Relaxed crystal structures

Pt4Ga7 (Fd-3m), relaxed in r2SCAN:
{"group": "Fd-3m", "origin": 2, "cell": {"a": 11.773}, "sites": [["Pt", "16c", 0, 0, 0], ["Pt", "16d", 0.5, 0.5, 0.5], ["Ga", "48f", 0.3681, 0.125, 0.125], ["Ga", "8b", 0.375, 0.375, 0.375]]}

PtGa2 (Pnma), relaxed in r2SCAN:
{"group": "Pnma", "cell": {"a": 6.347, "b": 3.668, "c": 8.229}, "sites": [["Pt", "4c", 0.246, 0.25, 0.1514], ["Ga", "4c", 0.8543, 0.25, 0.052], ["Ga", "4c", 0.4446, 0.25, 0.8458]]}

PtGa (P63/mmc), relaxed in r2SCAN:
{"group": "P6_3/mmc", "cell": {"a": 3.674, "c": 5.747}, "sites": [["Ga", "2a", 0, 0, 0], ["Pt", "2c", "1/3", "2/3", 0.25]]}

PtGa2 (Fm-3m), relaxed in PBEsol:
{"group": "Fm-3m", "cell": {"a": 5.92}, "sites": [["Pt", "4a", 0, 0, 0], ["Ga", "8c", 0.25, 0.25, 0.25]]}

PtGa2 (I41/acd), relaxed in PBEsol:
{"group": "I4_1/acd", "origin": 2, "cell": {"a": 5.787, "c": 23.981}, "sites": [["Pt", "16d", 0, 0.25, 0.3144], ["Ga", "16e", 0.2501, 0, 0.25], ["Ga", "16f", 0.1598, 0.4098, 0.125]]}

Pt3Ga5 (P63/mmc), relaxed in r2SCAN:
{"group": "P6_3/mmc", "cell": {"a": 4.198, "c": 17.655}, "sites": [["Pt", "2c", "1/3", "2/3", 0.25], ["Pt", "4f", "1/3", "2/3", 0.9028], ["Ga", "2d", "1/3", "2/3", 0.75], ["Ga", "4e", 0, 0, 0.1539], ["Ga", "4f", "1/3", "2/3", 0.0475]]}

Pt3Ga5 (P63mc), no spin, relaxed in r2SCAN:
{"group": "P6_3mc", "cell": {"a": 4.114, "c": 18.602}, "sites": [["Pt", "2b", "1/3", "2/3", 0.267], ["Pt", "2b", "1/3", "2/3", 0.8696], ["Pt", "2b", "1/3", "2/3", 0.5616], ["Ga", "2b", "1/3", "2/3", 0.7017], ["Ga", "2a", 0, 0, 0.1059], ["Ga", "2a", 0, 0, 0.3097], ["Ga", "2b", "1/3", "2/3", 0.0054], ["Ga", "2b", "1/3", "2/3", 0.4225]]}

PtGa2 (P4/n), relaxed in r2SCAN:
{"group": "P4/n", "origin": 2, "cell": {"a": 8.973, "c": 6.358}, "sites": [["Pt", "2c", 0.25, 0.25, 0.8175], ["Pt", "8g", 0.0938, 0.5821, 0.2503], ["Ga", "8g", 0.1672, 0.4713, 0.5995], ["Ga", "8g", 0.3285, 0.4568, 0.091], ["Ga", "2a", 0.25, 0.75, 0], ["Ga", "2b", 0.25, 0.75, 0.5]]}

Pt4Ga7 (P-43m), relaxed in r2SCAN:
{"group": "P-43m", "cell": {"a": 5.903}, "sites": [["Pt", "4e", 0.2549, 0.2549, 0.2549], ["Ga", "1b", 0.5, 0.5, 0.5], ["Ga", "3c", 0, 0.5, 0.5], ["Ga", "3d", 0.5, 0, 0]]}

PtGa2 (P-62m), relaxed in r2SCAN:
{"group": "P-62m", "cell": {"a": 6.928, "c": 3.486}, "sites": [["Pt", "1b", 0, 0, 0.5], ["Pt", "2c", "1/3", "2/3", 0], ["Ga", "3f", 0.2738, 0, 0], ["Ga", "3g", 0.6182, 0, 0.5]]}
